Relaxed structures from a DFT study of PtI2 adsorbed on Si-terminated PtSi(011) (axes b < a < c)

They can include metastable forms and reference structures, such as a clean host or a free molecule. Learned potentials proposed many of the starting structures, and made any amorphous part.

A slab (I2Pt49Si48), relaxed in rev-vdW-DF2 with the first 48 atoms held:
99
Lattice="13.2958 0 0 -5.9615 11.8844 0 0 0 25" pbc="T T F"
Si 6.135 1.099 6
Si 12.101 1.52 6
Si 1.321 4.07 6
Si 7.286 4.491 6
Si -3.494 7.041 6
Si 2.472 7.462 6
Si 4.988 10.012 6
Si -2.342 10.433 6
Pt 3.877 0.831 6.859
Pt 8.06 2.352 6.859
Pt -0.938 3.802 6.859
Pt 3.245 5.323 6.859
Pt 7.544 6.773 6.859
Pt -1.569 8.294 6.859
Pt 2.729 9.744 6.859
Pt 6.912 11.265 6.859
Pt 10.164 0.376 7.21
Pt 1.167 1.826 7.21
Pt 5.35 3.347 7.21
Pt 9.648 4.797 7.21
Pt 0.535 6.318 7.21
Pt 4.834 7.768 7.21
Pt -4.279 9.289 7.21
Pt 0.019 10.739 7.21
Si 7.906 0.108 8.069
Si 10.422 2.658 8.069
Si 3.091 3.079 8.069
Si 5.607 5.629 8.069
Si -1.723 6.051 8.069
Si 0.793 8.601 8.069
Si 6.758 9.022 8.069
Si -4.021 11.572 8.069
Si 4.608 0.151 9.099
Si 7.124 2.701 9.099
Si -0.206 3.122 9.099
Si 2.31 5.672 9.099
Si 8.275 6.093 9.099
Si -2.505 8.643 9.099
Si 3.461 9.065 9.099
Si 5.977 11.615 9.099
Pt 0.567 0.984 9.958
Pt 4.866 2.433 9.958
Pt 9.049 3.955 9.958
Pt 0.051 5.405 9.958
Pt 4.234 6.926 9.958
Pt 8.533 8.376 9.958
Pt -0.58 9.897 9.958
Pt 3.719 11.347 9.958
Pt 6.954 0.468 10.258
Pt 11.171 1.959 10.252
Pt 2.14 3.446 10.252
Pt 6.35 4.938 10.285
Pt -2.682 6.423 10.287
Pt 1.547 7.909 10.26
Pt 5.811 9.381 10.27
Pt -3.268 10.882 10.281
Si 2.867 1.302 11.091
Si 8.944 1.637 11.123
Si -1.987 4.268 11.09
Si 6.519 7.237 11.131
Si -0.694 7.602 11.122
Si 1.705 10.213 11.117
Si 7.798 10.539 11.128
Si 4.115 4.622 11.165
Si 0.743 4.61 12.242
Si -0.453 1.196 12.263
Si 5.56 1.649 12.274
Si 8.064 4.19 12.304
Si 3.249 7.158 12.274
Si 9.217 7.582 12.3
Si -1.575 10.13 12.282
Si 4.402 10.548 12.291
Pt 10.547 0.965 13.044
Pt 1.524 2.394 12.959
Pt 0.91 6.923 13.018
Pt 5.227 8.365 13.041
Pt 0.408 11.337 13.038
Pt -1.248 3.386 13.149
Pt 5.725 3.931 13.11
Pt 10.038 5.391 13.118
Pt -3.895 9.878 13.105
Pt 3.621 0.445 13.183
Pt 7.852 1.889 13.209
Pt 7.265 6.355 13.21
Pt -1.77 7.868 13.243
Pt 2.441 9.327 13.189
Pt 6.719 10.806 13.238
Pt 3.021 4.923 13.28
Si -0.964 5.686 14.048
Si 1.359 0.185 14.084
Si 3.849 2.694 14.186
Si 9.778 3.123 14.172
Si 4.99 6.125 14.178
Si 7.498 8.636 14.199
Si 0.169 9.101 14.163
Si 2.678 11.613 14.18
Pt 2.119 3.469 15.46
I -0.044 5.008 16.363
I 1.224 1.059 16.53

A slab (I2Pt49Si48), relaxed in rev-vdW-DF2 with the first 48 atoms held:
99
Lattice="13.2958 0 0 -5.9615 11.8844 0 0 0 25" pbc="T T F"
Si 6.135 1.099 6
Si 12.101 1.52 6
Si 1.321 4.07 6
Si 7.286 4.491 6
Si -3.494 7.041 6
Si 2.472 7.462 6
Si 4.988 10.012 6
Si -2.342 10.433 6
Pt 3.877 0.831 6.859
Pt 8.06 2.352 6.859
Pt -0.938 3.802 6.859
Pt 3.245 5.323 6.859
Pt 7.544 6.773 6.859
Pt -1.569 8.294 6.859
Pt 2.729 9.744 6.859
Pt 6.912 11.265 6.859
Pt 10.164 0.376 7.21
Pt 1.167 1.826 7.21
Pt 5.35 3.347 7.21
Pt 9.648 4.797 7.21
Pt 0.535 6.318 7.21
Pt 4.834 7.768 7.21
Pt -4.279 9.289 7.21
Pt 0.019 10.739 7.21
Si 7.906 0.108 8.069
Si 10.422 2.658 8.069
Si 3.091 3.079 8.069
Si 5.607 5.629 8.069
Si -1.723 6.051 8.069
Si 0.793 8.601 8.069
Si 6.758 9.022 8.069
Si -4.021 11.572 8.069
Si 4.608 0.151 9.099
Si 7.124 2.701 9.099
Si -0.206 3.122 9.099
Si 2.31 5.672 9.099
Si 8.275 6.093 9.099
Si -2.505 8.643 9.099
Si 3.461 9.065 9.099
Si 5.977 11.615 9.099
Pt 0.567 0.984 9.958
Pt 4.866 2.433 9.958
Pt 9.049 3.955 9.958
Pt 0.051 5.405 9.958
Pt 4.234 6.926 9.958
Pt 8.533 8.376 9.958
Pt -0.58 9.897 9.958
Pt 3.719 11.347 9.958
Pt 6.947 0.463 10.279
Pt 11.175 1.966 10.272
Pt 2.138 3.445 10.267
Pt 6.36 4.942 10.267
Pt -2.682 6.411 10.254
Pt 1.535 7.903 10.252
Pt 5.812 9.386 10.264
Pt -3.265 10.881 10.262
Si 2.84 1.302 11.124
Si 8.938 1.655 11.11
Si -1.967 4.274 11.12
Si 4.127 4.611 11.121
Si 6.511 7.242 11.126
Si -0.704 7.582 11.106
Si 1.726 10.206 11.09
Si 7.802 10.553 11.125
Si -0.424 1.224 12.288
Si 5.53 1.658 12.279
Si 8.063 4.222 12.282
Si 0.711 4.612 12.287
Si 3.243 7.17 12.279
Si 9.198 7.606 12.284
Si -1.587 10.166 12.3
Si 4.41 10.549 12.286
Pt 1.541 2.441 13.049
Pt 5.729 3.961 13.038
Pt 10.041 5.433 13.035
Pt 0.392 11.376 12.984
Pt 10.541 0.972 13.066
Pt 0.895 6.92 13.06
Pt 5.248 8.36 13.053
Pt 2.488 9.328 13.138
Pt -3.899 9.906 13.056
Pt 3.562 0.453 13.212
Pt 7.853 1.944 13.2
Pt -1.249 3.385 13.197
Pt 3.021 4.887 13.204
Pt 7.263 6.372 13.205
Pt -1.784 7.859 13.215
Pt 6.701 10.82 13.208
Si 0.159 9.025 14.117
Si 2.718 11.721 14.149
Si 1.293 0.184 14.183
Si 3.821 2.736 14.163
Si 9.778 3.186 14.17
Si -0.998 5.663 14.158
Si 4.971 6.119 14.157
Si 7.497 8.666 14.183
Pt 1.312 10.474 15.491
I -0.57 8.978 16.81
I 3.363 11.651 16.858

A slab (I2Pt49Si48), relaxed in rev-vdW-DF2 with the first 48 atoms held:
99
Lattice="13.2958 0 0 -5.9615 11.8844 0 0 0 25" pbc="T T F"
Si 6.135 1.099 6
Si 12.101 1.52 6
Si 1.321 4.07 6
Si 7.286 4.491 6
Si -3.494 7.041 6
Si 2.472 7.462 6
Si 4.988 10.012 6
Si -2.342 10.433 6
Pt 3.877 0.831 6.859
Pt 8.06 2.352 6.859
Pt -0.938 3.802 6.859
Pt 3.245 5.323 6.859
Pt 7.544 6.773 6.859
Pt -1.569 8.294 6.859
Pt 2.729 9.744 6.859
Pt 6.912 11.265 6.859
Pt 10.164 0.376 7.21
Pt 1.167 1.826 7.21
Pt 5.35 3.347 7.21
Pt 9.648 4.797 7.21
Pt 0.535 6.318 7.21
Pt 4.834 7.768 7.21
Pt -4.279 9.289 7.21
Pt 0.019 10.739 7.21
Si 7.906 0.108 8.069
Si 10.422 2.658 8.069
Si 3.091 3.079 8.069
Si 5.607 5.629 8.069
Si -1.723 6.051 8.069
Si 0.793 8.601 8.069
Si 6.758 9.022 8.069
Si -4.021 11.572 8.069
Si 4.608 0.151 9.099
Si 7.124 2.701 9.099
Si -0.206 3.122 9.099
Si 2.31 5.672 9.099
Si 8.275 6.093 9.099
Si -2.505 8.643 9.099
Si 3.461 9.065 9.099
Si 5.977 11.615 9.099
Pt 0.567 0.984 9.958
Pt 4.866 2.433 9.958
Pt 9.049 3.955 9.958
Pt 0.051 5.405 9.958
Pt 4.234 6.926 9.958
Pt 8.533 8.376 9.958
Pt -0.58 9.897 9.958
Pt 3.719 11.347 9.958
Pt 6.357 4.916 10.225
Pt 6.952 0.472 10.263
Pt 11.177 1.969 10.27
Pt 2.141 3.441 10.283
Pt -2.672 6.411 10.262
Pt 1.54 7.911 10.266
Pt 5.798 9.386 10.288
Pt -3.274 10.878 10.287
Si 2.84 1.296 11.138
Si 8.95 1.629 11.131
Si -1.966 4.267 11.129
Si 4.128 4.623 11.099
Si 6.542 7.224 11.051
Si -0.693 7.587 11.127
Si 1.689 10.218 11.124
Si 7.785 10.57 11.136
Si 3.187 7.199 12.244
Si -0.411 1.229 12.308
Si 5.539 1.637 12.285
Si 8.066 4.182 12.257
Si 0.708 4.61 12.286
Si 9.218 7.581 12.262
Si -1.597 10.154 12.295
Si 4.392 10.57 12.286
Pt 5.724 3.954 13.007
Pt 10.032 5.399 13.037
Pt 0.887 6.928 13.049
Pt 10.549 0.985 13.06
Pt 1.554 2.431 13.115
Pt 7.258 6.385 13.13
Pt 5.176 8.362 13.076
Pt -3.919 9.87 13.102
Pt 0.386 11.348 13.059
Pt 7.836 1.906 13.207
Pt -1.23 3.399 13.218
Pt 3.011 4.916 13.193
Pt -1.797 7.859 13.214
Pt 2.423 9.362 13.208
Pt 6.698 10.83 13.242
Pt 3.572 0.447 13.253
Si 3.836 2.782 14.11
Si 4.882 6.173 14.085
Si 7.443 8.646 14.093
Si 1.289 0.178 14.219
Si 9.768 3.156 14.173
Si -1.01 5.693 14.17
Si 0.141 9.096 14.181
Si 2.675 11.647 14.173
Pt 6.376 5.235 15.506
I 4.898 3.124 16.525
I 7.576 7.457 16.487

A slab (I2Pt49Si48), relaxed in rev-vdW-DF2 with the first 48 atoms held:
99
Lattice="13.2958 0 0 -5.9615 11.8844 0 0 0 25" pbc="T T F"
Si 6.135 1.099 6
Si 12.101 1.52 6
Si 1.321 4.07 6
Si 7.286 4.491 6
Si -3.494 7.041 6
Si 2.472 7.462 6
Si 4.988 10.012 6
Si -2.342 10.433 6
Pt 3.877 0.831 6.859
Pt 8.06 2.352 6.859
Pt -0.938 3.802 6.859
Pt 3.245 5.323 6.859
Pt 7.544 6.773 6.859
Pt -1.569 8.294 6.859
Pt 2.729 9.744 6.859
Pt 6.912 11.265 6.859
Pt 10.164 0.376 7.21
Pt 1.167 1.826 7.21
Pt 5.35 3.347 7.21
Pt 9.648 4.797 7.21
Pt 0.535 6.318 7.21
Pt 4.834 7.768 7.21
Pt -4.279 9.289 7.21
Pt 0.019 10.739 7.21
Si 7.906 0.108 8.069
Si 10.422 2.658 8.069
Si 3.091 3.079 8.069
Si 5.607 5.629 8.069
Si -1.723 6.051 8.069
Si 0.793 8.601 8.069
Si 6.758 9.022 8.069
Si -4.021 11.572 8.069
Si 4.608 0.151 9.099
Si 7.124 2.701 9.099
Si -0.206 3.122 9.099
Si 2.31 5.672 9.099
Si 8.275 6.093 9.099
Si -2.505 8.643 9.099
Si 3.461 9.065 9.099
Si 5.977 11.615 9.099
Pt 0.567 0.984 9.958
Pt 4.866 2.433 9.958
Pt 9.049 3.955 9.958
Pt 0.051 5.405 9.958
Pt 4.234 6.926 9.958
Pt 8.533 8.376 9.958
Pt -0.58 9.897 9.958
Pt 3.719 11.347 9.958
Pt 6.944 0.455 10.251
Pt 11.169 1.953 10.285
Pt 2.14 3.445 10.269
Pt 6.357 4.948 10.262
Pt -2.682 6.413 10.28
Pt 1.543 7.903 10.253
Pt 5.804 9.389 10.261
Pt -3.266 10.884 10.266
Si 2.844 1.3 11.122
Si 8.92 1.659 11.07
Si -1.951 4.274 11.101
Si 4.127 4.612 11.127
Si 6.51 7.249 11.126
Si -0.685 7.587 11.122
Si 1.703 10.198 11.106
Si 7.8 10.55 11.123
Si -0.42 1.23 12.281
Si 5.526 1.656 12.275
Si 8.022 4.223 12.275
Si 0.739 4.646 12.282
Si 3.246 7.181 12.286
Si 9.195 7.599 12.29
Si -1.578 10.137 12.29
Si 4.412 10.567 12.292
Pt 10.563 0.994 13.032
Pt 1.554 2.44 13.041
Pt 5.695 3.984 13.049
Pt 0.927 6.957 13.038
Pt -3.897 9.904 13.047
Pt 7.797 1.939 13.117
Pt 10.015 5.4 13.09
Pt 5.22 8.385 13.054
Pt 0.406 11.332 13.081
Pt 3.593 0.435 13.204
Pt -1.199 3.432 13.184
Pt 3.015 4.896 13.208
Pt 7.246 6.388 13.212
Pt -1.803 7.832 13.199
Pt 2.442 9.369 13.204
Pt 6.713 10.822 13.209
Si 9.821 3.196 14.052
Si 0.127 9.079 14.147
Si 2.648 11.664 14.129
Si 1.312 0.187 14.17
Si 3.821 2.734 14.158
Si -0.964 5.711 14.177
Si 4.961 6.133 14.179
Si 7.494 8.674 14.185
Pt 9.336 1.579 15.55
I 3.128 10.819 16.586
I 8.967 3.062 17.644

A slab (I2Pt49Si48), relaxed in rev-vdW-DF2 with the first 48 atoms held:
99
Lattice="13.2958 0 0 -5.9615 11.8844 0 0 0 25" pbc="T T F"
Si 6.135 1.099 6
Si 12.101 1.52 6
Si 1.321 4.07 6
Si 7.286 4.491 6
Si -3.494 7.041 6
Si 2.472 7.462 6
Si 4.988 10.012 6
Si -2.342 10.433 6
Pt 3.877 0.831 6.859
Pt 8.06 2.352 6.859
Pt -0.938 3.802 6.859
Pt 3.245 5.323 6.859
Pt 7.544 6.773 6.859
Pt -1.569 8.294 6.859
Pt 2.729 9.744 6.859
Pt 6.912 11.265 6.859
Pt 10.164 0.376 7.21
Pt 1.167 1.826 7.21
Pt 5.35 3.347 7.21
Pt 9.648 4.797 7.21
Pt 0.535 6.318 7.21
Pt 4.834 7.768 7.21
Pt -4.279 9.289 7.21
Pt 0.019 10.739 7.21
Si 7.906 0.108 8.069
Si 10.422 2.658 8.069
Si 3.091 3.079 8.069
Si 5.607 5.629 8.069
Si -1.723 6.051 8.069
Si 0.793 8.601 8.069
Si 6.758 9.022 8.069
Si -4.021 11.572 8.069
Si 4.608 0.151 9.099
Si 7.124 2.701 9.099
Si -0.206 3.122 9.099
Si 2.31 5.672 9.099
Si 8.275 6.093 9.099
Si -2.505 8.643 9.099
Si 3.461 9.065 9.099
Si 5.977 11.615 9.099
Pt 0.567 0.984 9.958
Pt 4.866 2.433 9.958
Pt 9.049 3.955 9.958
Pt 0.051 5.405 9.958
Pt 4.234 6.926 9.958
Pt 8.533 8.376 9.958
Pt -0.58 9.897 9.958
Pt 3.719 11.347 9.958
Pt -2.676 6.413 10.228
Pt 6.946 0.469 10.258
Pt 11.162 1.969 10.261
Pt 2.139 3.444 10.257
Pt 6.355 4.935 10.261
Pt 1.549 7.911 10.273
Pt 5.814 9.372 10.278
Pt -3.27 10.886 10.275
Si 2.839 1.306 11.129
Si 8.921 1.643 11.109
Si -1.924 4.265 11.096
Si 4.122 4.618 11.124
Si -0.693 7.599 11.103
Si 1.695 10.219 11.125
Si 7.791 10.56 11.115
Si 6.511 7.225 11.177
Si -0.426 1.257 12.285
Si 5.521 1.672 12.291
Si 7.996 4.244 12.269
Si 0.732 4.621 12.293
Si 3.231 7.189 12.288
Si 9.175 7.639 12.273
Si -1.574 10.171 12.287
Si 4.365 10.569 12.29
Pt 10.012 5.462 12.841
Pt 10.53 1 13.046
Pt 5.698 3.982 13.042
Pt 0.401 11.386 13.037
Pt 1.561 2.443 13.055
Pt 0.9 6.926 13.073
Pt 5.198 8.399 13.089
Pt -3.906 9.928 13.052
Pt 3.576 0.445 13.211
Pt 7.83 1.931 13.219
Pt -1.205 3.422 13.223
Pt 3.014 4.898 13.21
Pt -1.781 7.883 13.187
Pt 2.414 9.348 13.209
Pt 6.667 10.862 13.181
Pt 7.228 6.425 13.31
Si 9.766 3.128 14.025
Si -0.999 5.746 14.138
Si 1.292 0.198 14.19
Si 3.815 2.737 14.18
Si 4.901 6.155 14.204
Si 7.486 8.765 14.17
Si 0.138 9.134 14.167
Si 2.653 11.636 14.172
Pt 10.598 4.702 15.459
I 8.254 5.769 16.194
I -0.483 5.707 16.788
